Relaxed structures: Pm-3m KZnF3(110) on F-43m BAs(110)

2 cells of KZnF3(110) on 3 of BAs(110), with [1-10] along [1-1-2]; the film is strained by +2.6% and +2.6% in the plane and −2.1% along its normal. The learned potential PET-MAD placed the film on the substrate, for up to three pairs of terminations. DFT then relaxed up to 6 Å on each side of the interface, with the rest of the substrate held and the rest of the film rigid, and the same atoms of each slab alone.

The interface (42 As, 42 B, 42 F, 14 K and 14 Zn atoms), relaxed in r2SCAN+rVV10:
154
Lattice="3.3803 4.7805 0 -6.7606 4.7805 0 0 0 56" pbc="T T F"
As -0.003 1.116 6.721
As -3.384 5.897 6.721
As -0.003 5.897 6.721
B -1.693 2.119 7.248
B -5.073 6.899 7.248
B -1.693 6.899 7.248
B -3.381 4.776 8.547
B -0.001 4.776 8.547
B -3.381 9.556 8.547
As -5.071 3.611 8.562
As -1.69 3.611 8.562
As 1.69 3.611 8.562
As 0.003 1.188 10.248
As -3.378 5.969 10.248
As 0.003 5.969 10.248
B -1.688 2.383 10.265
B -5.068 7.164 10.265
B -1.688 7.164 10.265
B 0 0 11.941
As -5.07 3.585 11.941
As -1.69 3.585 11.941
As 1.69 3.585 11.941
B -3.38 4.78 11.941
B 0 4.78 11.941
As 0 1.195 13.631
B -1.69 2.39 13.631
B 1.69 2.39 13.631
As -3.38 5.976 13.631
As 0 5.976 13.631
B -1.69 7.171 13.631
B 0 0 15.321
As -5.07 3.585 15.321
As -1.69 3.585 15.321
As 1.69 3.585 15.321
B -3.38 4.78 15.321
B 0 4.78 15.321
As 0 1.195 17.011
B -1.69 2.39 17.011
B 1.69 2.39 17.011
As -3.38 5.976 17.011
As 0 5.976 17.011
B -1.69 7.171 17.011
B 0 0 18.701
As -5.07 3.585 18.701
As -1.69 3.585 18.701
As 1.69 3.585 18.701
B -3.38 4.78 18.701
B 0 4.78 18.701
As 0 1.195 20.391
B -1.69 2.39 20.391
B 1.69 2.39 20.391
As -3.38 5.976 20.391
As 0 5.976 20.391
B -1.69 7.171 20.391
B 0 0 22.081
As -5.07 3.585 22.081
As -1.69 3.585 22.081
As 1.69 3.585 22.081
B -3.38 4.78 22.081
B 0 4.78 22.081
As 0 1.195 23.772
B -1.69 2.39 23.772
B 1.69 2.39 23.772
As -3.38 5.976 23.772
As 0 5.976 23.772
B -1.69 7.171 23.772
As -1.692 3.587 25.441
B -0.007 4.772 25.443
B -3.375 9.551 25.448
As -5.069 3.591 25.476
As 1.69 3.587 25.477
B -3.379 4.789 25.464
As 0.008 1.175 27.121
B -1.667 2.366 27.084
As -0.008 6.032 27.125
As -3.378 5.985 27.161
B -5.081 7.143 27.156
B -1.705 7.199 27.198
B -0.015 4.534 28.421
As -1.67 3.477 28.809
B -3.306 4.747 28.803
B 3.341 4.771 28.811
As 1.66 3.565 28.935
As -5.051 3.58 28.95
F -0.17 0.856 29.98
F -3.157 5.524 30.022
Zn -1.677 7.251 31.195
Zn 1.727 4.714 31.374
F 0.083 5.893 31.374
K -5.035 6.064 31.634
F -3.42 8.33 31.733
K -1.659 3.638 31.764
F -4.135 3.636 32.715
F -2.418 6.006 32.729
F -0.847 1.241 32.776
F 0.794 3.579 32.802
Zn 0.017 2.394 34.227
Zn -3.345 4.817 34.185
F -5.027 5.992 34.247
K 0.012 6.016 34.161
F -1.68 3.609 34.314
K -3.32 8.378 34.266
F -0.818 1.213 35.59
F -4.199 3.603 35.59
F 0.872 3.603 35.59
F -2.508 5.993 35.59
K -1.663 3.603 36.987
Zn 1.717 4.798 36.987
K -5.044 5.993 36.987
F 0.027 5.993 36.987
Zn -1.663 7.188 36.987
F -3.353 8.383 36.987
F -0.818 1.213 38.383
F -4.199 3.603 38.383
F 0.872 3.603 38.383
F -2.508 5.993 38.383
Zn 0.027 2.408 39.78
F -1.663 3.603 39.78
Zn -3.353 4.798 39.78
F -5.044 5.993 39.78
K 0.027 5.993 39.78
K -3.353 8.383 39.78
F -0.818 1.213 41.177
F -4.199 3.603 41.177
F 0.872 3.603 41.177
F -2.508 5.993 41.177
K -1.663 3.603 42.574
Zn 1.717 4.798 42.574
K -5.044 5.993 42.574
F 0.027 5.993 42.574
Zn -1.663 7.188 42.574
F -3.353 8.383 42.574
F -0.818 1.213 43.97
F -4.199 3.603 43.97
F 0.872 3.603 43.97
F -2.508 5.993 43.97
K 0 5.957 45.347
K -3.38 8.348 45.347
Zn 0.022 2.403 45.376
F -1.647 3.629 45.373
Zn -3.359 4.794 45.376
F -5.027 6.02 45.373
F -0.899 1.104 46.582
F -4.279 3.494 46.582
F 0.774 3.464 46.971
F -2.606 5.854 46.971
Zn 1.721 4.806 48.082
F -0.123 5.785 48.1
Zn -1.659 7.196 48.082
F -3.503 8.175 48.1
K -1.801 3.411 48.253
K -5.182 5.801 48.253
F -0.847 1.177 49.306
F -4.227 3.567 49.306

The strained slab of Pm-3m KZnF3(110) alone (42 F, 14 K and 14 Zn atoms), relaxed in r2SCAN+rVV10:
70
Lattice="3.3803 4.7805 0 -6.7606 4.7805 0 0 0 33.6" pbc="T T F"
F -0.858 1.217 7.283
F -4.238 3.606 7.282
K -1.809 3.458 8.306
K -5.189 5.846 8.307
Zn 1.717 4.857 8.518
F -0.115 5.853 8.512
Zn -1.663 7.247 8.518
F -3.493 8.245 8.512
F 0.761 3.504 9.599
F -2.62 5.896 9.599
F -0.899 1.158 10.01
F -4.278 3.549 10.008
Zn 0.026 2.465 11.205
F -1.64 3.693 11.212
Zn -3.353 4.856 11.205
F -5.021 6.083 11.212
K 0.01 6.027 11.254
K -3.371 8.416 11.253
F -0.815 1.274 12.614
F -4.196 3.664 12.614
F 0.875 3.664 12.614
F -2.505 6.054 12.614
K -1.66 3.664 14.011
Zn 1.72 4.859 14.011
K -5.041 6.054 14.011
F 0.03 6.054 14.011
Zn -1.66 7.249 14.011
F -3.35 8.444 14.011
F -0.815 1.274 15.407
F -4.196 3.664 15.407
F 0.875 3.664 15.407
F -2.505 6.054 15.407
Zn 0.03 2.469 16.804
F -1.66 3.664 16.804
Zn -3.35 4.859 16.804
F -5.041 6.054 16.804
K 0.03 6.054 16.804
K -3.35 8.444 16.804
F -0.815 1.274 18.201
F -4.196 3.664 18.201
F 0.875 3.664 18.201
F -2.505 6.054 18.201
K -1.66 3.664 19.597
Zn 1.72 4.859 19.597
K -5.041 6.054 19.597
F 0.03 6.054 19.597
Zn -1.66 7.249 19.597
F -3.35 8.444 19.597
F -0.815 1.274 20.994
F -4.196 3.664 20.994
F 0.875 3.664 20.994
F -2.505 6.054 20.994
Zn 0.025 2.464 22.399
F -1.644 3.69 22.397
Zn -3.356 4.854 22.399
K 0.003 6.018 22.371
F -5.024 6.08 22.397
K -3.377 8.408 22.371
F -0.896 1.165 23.605
F -4.276 3.555 23.605
F 0.777 3.524 23.995
F -2.603 5.915 23.995
Zn 1.724 4.867 25.106
F -0.12 5.845 25.124
Zn -1.656 7.257 25.106
F -3.5 8.236 25.124
K -1.798 3.472 25.276
K -5.179 5.862 25.276
F -0.844 1.237 26.33
F -4.224 3.628 26.33
